Relaxed structures from a DFT study of these cases:
- Ag (Fm-3m)
- pseudomorphic Ag on bare TiN(111), ending in Ti

They can include metastable forms and reference structures, such as a clean host or a free molecule. Learned potentials proposed many of the starting structures, and made any amorphous part.

A clean slab (N3OTi4, net moment 0.8 μB), relaxed in r2SCAN+rVV10 with the first 4 atoms held:
8
Lattice="2.5869 -1.4935 0 0 2.9871 0 0 0 30.2" pbc="T T F"
O 0 0 2
Ti 1.725 0 2.95
N 0.862 1.494 4.169
Ti 0 0 5.389
N 1.725 0 6.628
Ti 0.862 1.494 7.867
N 0 0 9.085
Ti 1.725 0 10.21

Whole layers (AgN3OTi4), relaxed in r2SCAN+rVV10 with the first 4 atoms held:
9
Lattice="2.5869 -1.4935 0 0 2.9871 0 0 0 30.2" pbc="T T F"
O 0 0 2
Ti 1.725 0 2.95
N 0.862 1.494 4.169
Ti 0 0 5.389
N 1.725 0 6.622
Ti 0.862 1.494 7.863
N 0 0 9.075
Ti 1.725 0 10.205
Ag 0 0 12.471

Whole layers (AgN3OTi4), relaxed in r2SCAN+rVV10 with the first 4 atoms held:
9
Lattice="2.5869 -1.4935 0 0 2.9871 0 0 0 30.2" pbc="T T F"
O 0 0 2
Ti 1.725 0 2.95
N 0.862 1.494 4.169
Ti 0 0 5.389
N 1.725 0 6.621
Ti 0.862 1.494 7.854
N 0 0 9.086
Ti 1.725 0 10.193
Ag 1.725 0 12.786

Whole layers (AgN3OTi4), relaxed in r2SCAN+rVV10 with the first 4 atoms held:
9
Lattice="2.5869 -1.4935 0 0 2.9871 0 0 0 30.2" pbc="T T F"
O 0 0 2
Ti 1.725 0 2.95
N 0.862 1.494 4.169
Ti 0 0 5.389
N 1.725 0 6.621
Ti 0.862 1.493 7.855
N 0 0 9.078
Ti 1.725 0 10.203
Ag 0.862 1.494 12.469

A clean slab (N3OTi4, net moment 0.6 μB), relaxed in PBEsol with the first 4 atoms held:
8
Lattice="2.5869 -1.4935 0 0 2.9871 0 0 0 30.2" pbc="T T F"
O 0 0 2
Ti 1.725 0 2.95
N 0.862 1.494 4.169
Ti 0 0 5.389
N 1.725 0 6.612
Ti 0.862 1.494 7.84
N 0 0 9.063
Ti 1.725 0 10.145

Whole layers (AgN3OTi4), relaxed in PBEsol with the first 4 atoms held:
9
Lattice="2.5869 -1.4935 0 0 2.9871 0 0 0 30.2" pbc="T T F"
O 0 0 2
Ti 1.725 0 2.95
N 0.862 1.494 4.169
Ti 0 0 5.389
N 1.725 0 6.606
Ti 0.862 1.494 7.83
N 0 0 9.054
Ti 1.725 0 10.148
Ag 0.862 1.493 12.391

A clean slab (N3OTi4, net moment 0.7 μB), relaxed in rev-vdW-DF2 with the first 4 atoms held:
8
Lattice="2.5869 -1.4935 0 0 2.9871 0 0 0 30.2" pbc="T T F"
O 0 0 2
Ti 1.725 0 2.95
N 0.862 1.494 4.169
Ti 0 0 5.389
N 1.725 0 6.631
Ti 0.862 1.494 7.871
N 0 0 9.1
Ti 1.725 0 10.211

Whole layers (AgN3OTi4), relaxed in rev-vdW-DF2 with the first 4 atoms held:
9
Lattice="2.5869 -1.4935 0 0 2.9871 0 0 0 30.2" pbc="T T F"
O 0 0 2
Ti 1.725 0 2.95
N 0.862 1.494 4.169
Ti 0 0 5.389
N 1.725 0 6.625
Ti 0.862 1.494 7.861
N 0 0 9.093
Ti 1.725 0 10.209
Ag 0.862 1.493 12.485

A clean slab (N3OTi4, net moment 0.7 μB), relaxed in RPBE with the first 4 atoms held:
8
Lattice="2.5869 -1.4935 0 0 2.9871 0 0 0 30.2" pbc="T T F"
O 0 0 2
Ti 1.725 0 2.95
N 0.862 1.494 4.169
Ti 0 0 5.389
N 1.725 0 6.661
Ti 0.862 1.494 7.921
N 0 0 9.164
Ti 1.725 0 10.301

Whole layers (AgN3OTi4), relaxed in RPBE with the first 4 atoms held:
9
Lattice="2.5869 -1.4935 0 0 2.9871 0 0 0 30.2" pbc="T T F"
O 0 0 2
Ti 1.725 0 2.95
N 0.862 1.494 4.169
Ti 0 0 5.389
N 1.725 0 6.656
Ti 0.862 1.494 7.911
N 0 0 9.159
Ti 1.725 0 10.3
Ag 0.862 1.493 12.657

Whole layers (Ag2N3OTi4), relaxed in r2SCAN+rVV10 with the first 4 atoms held:
10
Lattice="2.5869 -1.4935 0 0 2.9871 0 0 0 30.2" pbc="T T F"
O 0 0 2
Ti 1.725 0 2.95
N 0.862 1.494 4.169
Ti 0 0 5.389
N 1.725 0 6.622
Ti 0.862 1.494 7.858
N 0 0 9.082
Ti 1.725 0 10.199
Ag 0.862 1.493 12.49
Ag 1.725 0 14.78

Whole layers (Ag2N3OTi4), relaxed in r2SCAN+rVV10 with the first 4 atoms held:
10
Lattice="2.5869 -1.4935 0 0 2.9871 0 0 0 30.2" pbc="T T F"
O 0 0 2
Ti 1.725 0 2.95
N 0.862 1.494 4.169
Ti 0 0 5.389
N 1.725 0 6.626
Ti 0.862 1.494 7.867
N 0 0 9.075
Ti 1.725 0 10.209
Ag 0 0 12.503
Ag 1.725 0 14.8

Whole layers (Ag2N3OTi4), relaxed in r2SCAN+rVV10 with the first 4 atoms held:
10
Lattice="2.5869 -1.4935 0 0 2.9871 0 0 0 30.2" pbc="T T F"
O 0 0 2
Ti 1.725 0 2.95
N 0.862 1.494 4.169
Ti 0 0 5.389
N 1.724 0 6.626
Ti 0.862 1.493 7.867
N 0 0 9.075
Ti 1.724 0 10.209
Ag 2.587 1.493 12.501
Ag 0.862 1.493 14.786

Whole layers (Ag2N3OTi4), relaxed in r2SCAN+rVV10 with the first 4 atoms held:
10
Lattice="2.5869 -1.4935 0 0 2.9871 0 0 0 30.2" pbc="T T F"
O 0 0 2
Ti 1.725 0 2.95
N 0.862 1.494 4.169
Ti 0 0 5.389
N 1.725 -0.001 6.622
Ti 0.864 1.491 7.859
N 0.002 2.983 9.082
Ti 1.727 -0.004 10.199
Ag 0.862 1.494 12.487
Ag 0.004 2.981 14.767

Whole layers (Ag2N3OTi4), relaxed in PBEsol with the first 4 atoms held:
10
Lattice="2.5869 -1.4935 0 0 2.9871 0 0 0 30.2" pbc="T T F"
O 0 0 2
Ti 1.725 0 2.95
N 0.862 1.494 4.169
Ti 0 0 5.389
N 1.725 0 6.608
Ti 0.862 1.494 7.833
N 0 0 9.054
Ti 1.725 0 10.147
Ag 0.862 1.493 12.415
Ag 0 0 14.667

Whole layers (Ag2N3OTi4), relaxed in rev-vdW-DF2 with the first 4 atoms held:
10
Lattice="2.5869 -1.4935 0 0 2.9871 0 0 0 30.2" pbc="T T F"
O 0 0 2
Ti 1.725 0 2.95
N 0.862 1.494 4.169
Ti 0 0 5.389
N 1.725 0 6.627
Ti 0.862 1.494 7.864
N 0 0 9.095
Ti 1.725 0 10.207
Ag 0.862 1.494 12.501
Ag 0 0 14.82

Whole layers (Ag2N3OTi4), relaxed in RPBE with the first 4 atoms held:
10
Lattice="2.5869 -1.4935 0 0 2.9871 0 0 0 30.2" pbc="T T F"
O 0 0 2
Ti 1.725 0 2.95
N 0.862 1.494 4.169
Ti 0 0 5.389
N 1.725 0 6.657
Ti 0.862 1.494 7.914
N 0 0 9.161
Ti 1.725 0 10.298
Ag 0.862 1.493 12.668
Ag 0 0 15.097

Whole layers (Ag3N3OTi4), relaxed in r2SCAN+rVV10 with the first 4 atoms held:
11
Lattice="2.5869 -1.4935 0 0 2.9871 0 0 0 30.2" pbc="T T F"
O 0 0 2
Ti 1.725 0 2.95
N 0.862 1.494 4.169
Ti 0 0 5.389
N 1.725 0 6.621
Ti 0.862 1.494 7.857
N 0 0 9.08
Ti 1.725 0 10.197
Ag 0.863 1.493 12.495
Ag 0.001 0 14.794
Ag 0.863 1.493 17.067

Whole layers (Ag3N3OTi4), relaxed in r2SCAN+rVV10 with the first 4 atoms held:
11
Lattice="2.5869 -1.4935 0 0 2.9871 0 0 0 30.2" pbc="T T F"
O 0 0 2
Ti 1.725 0 2.95
N 0.862 1.494 4.169
Ti 0 0 5.389
N 1.725 0 6.62
Ti 0.862 1.494 7.856
N 0 0 9.08
Ti 1.725 0 10.196
Ag 0.863 1.493 12.497
Ag 1.725 0 14.806
Ag 0.863 1.493 17.079

Whole layers (Ag3N3OTi4), relaxed in r2SCAN+rVV10 with the first 4 atoms held:
11
Lattice="2.5869 -1.4935 0 0 2.9871 0 0 0 30.2" pbc="T T F"
O 0 0 2
Ti 1.725 0 2.95
N 0.862 1.494 4.169
Ti 0 0 5.389
N 1.725 0 6.62
Ti 0.863 1.493 7.856
N 0.001 2.986 9.08
Ti 1.725 -0.001 10.196
Ag 0.866 1.488 12.497
Ag 1.73 -0.009 14.8
Ag 0.007 2.976 17.066

Whole layers (Ag3N3OTi4), relaxed in r2SCAN+rVV10 with the first 4 atoms held:
11
Lattice="2.5869 -1.4935 0 0 2.9871 0 0 0 30.2" pbc="T T F"
O 0 0 2
Ti 1.725 0 2.95
N 0.862 1.494 4.169
Ti 0 0 5.389
N 1.725 0 6.626
Ti 0.862 1.494 7.87
N 0 0 9.076
Ti 1.725 0 10.208
Ag 0 0 12.511
Ag 0.862 1.493 14.815
Ag 0 0 17.088

Whole layers (Ag3N3OTi4), relaxed in r2SCAN+rVV10 with the first 4 atoms held:
11
Lattice="2.5869 -1.4935 0 0 2.9871 0 0 0 30.2" pbc="T T F"
O 0 0 2
Ti 1.725 0 2.95
N 0.862 1.494 4.169
Ti 0 0 5.389
N 1.725 0 6.626
Ti 0.863 1.493 7.869
N 0.001 2.986 9.075
Ti 1.726 -0.002 10.207
Ag 0.003 2.983 12.508
Ag 0.865 1.489 14.807
Ag 1.726 -0.003 17.074

Whole layers (Ag3N3OTi4), relaxed in r2SCAN+rVV10 with the first 4 atoms held:
11
Lattice="2.5869 -1.4935 0 0 2.9871 0 0 0 30.2" pbc="T T F"
O 0 0 2
Ti 1.725 0 2.95
N 0.862 1.494 4.169
Ti 0 0 5.389
N 1.725 0 6.626
Ti 0.862 1.494 7.869
N 0 0 9.076
Ti 1.725 0 10.206
Ag 0 0 12.51
Ag 1.724 0 14.826
Ag 0 0 17.1

Whole layers (Ag3N3OTi4), relaxed in r2SCAN+rVV10 with the first 4 atoms held:
11
Lattice="2.5869 -1.4935 0 0 2.9871 0 0 0 30.2" pbc="T T F"
O 0 0 2
Ti 1.725 0 2.95
N 0.862 1.494 4.169
Ti 0 0 5.389
N 1.724 0.001 6.626
Ti 0.862 1.494 7.869
N 0 0 9.075
Ti 1.724 0.001 10.206
Ag 2.584 -1.489 12.509
Ag 1.722 0.005 14.817
Ag 0.86 1.499 17.083

Whole layers (Ag3N3OTi4), relaxed in PBEsol with the first 4 atoms held:
11
Lattice="2.5869 -1.4935 0 0 2.9871 0 0 0 30.2" pbc="T T F"
O 0 0 2
Ti 1.725 0 2.95
N 0.862 1.494 4.169
Ti 0 0 5.389
N 1.725 0 6.606
Ti 0.862 1.494 7.832
N 0 0 9.052
Ti 1.725 0 10.145
Ag 0.862 1.493 12.423
Ag 0 0 14.694
Ag 1.725 0 16.927

Whole layers (Ag3N3OTi4), relaxed in rev-vdW-DF2 with the first 4 atoms held:
11
Lattice="2.5869 -1.4935 0 0 2.9871 0 0 0 30.2" pbc="T T F"
O 0 0 2
Ti 1.725 0 2.95
N 0.862 1.494 4.169
Ti 0 0 5.389
N 1.725 0 6.627
Ti 0.862 1.494 7.865
N 0 0 9.096
Ti 1.725 0 10.209
Ag 0.862 1.494 12.515
Ag 0 0 14.847
Ag 1.725 0 17.152

Whole layers (Ag3N3OTi4), relaxed in RPBE with the first 4 atoms held:
11
Lattice="2.5869 -1.4935 0 0 2.9871 0 0 0 30.2" pbc="T T F"
O 0 0 2
Ti 1.725 0 2.95
N 0.862 1.494 4.169
Ti 0 0 5.389
N 1.725 0 6.656
Ti 0.862 1.494 7.913
N 0 0 9.161
Ti 1.725 0 10.295
Ag 0.862 1.494 12.678
Ag 0 0 15.116
Ag 1.725 0 17.541

Whole layers (Ag3N3OTi4), relaxed in r2SCAN+rVV10 with the first 4 atoms held:
11
Lattice="2.5869 -1.4935 0 0 2.9871 0 0 0 30.2" pbc="T T F"
O 0 0 2
Ti 1.725 0 2.95
N 0.862 1.494 4.169
Ti 0 0 5.389
N 1.725 0 6.621
Ti 0.862 1.494 7.857
N 0 0 9.079
Ti 1.725 0 10.197
Ag 0.862 1.494 12.493
Ag 0 0 14.787
Ag 1.725 0 17.052
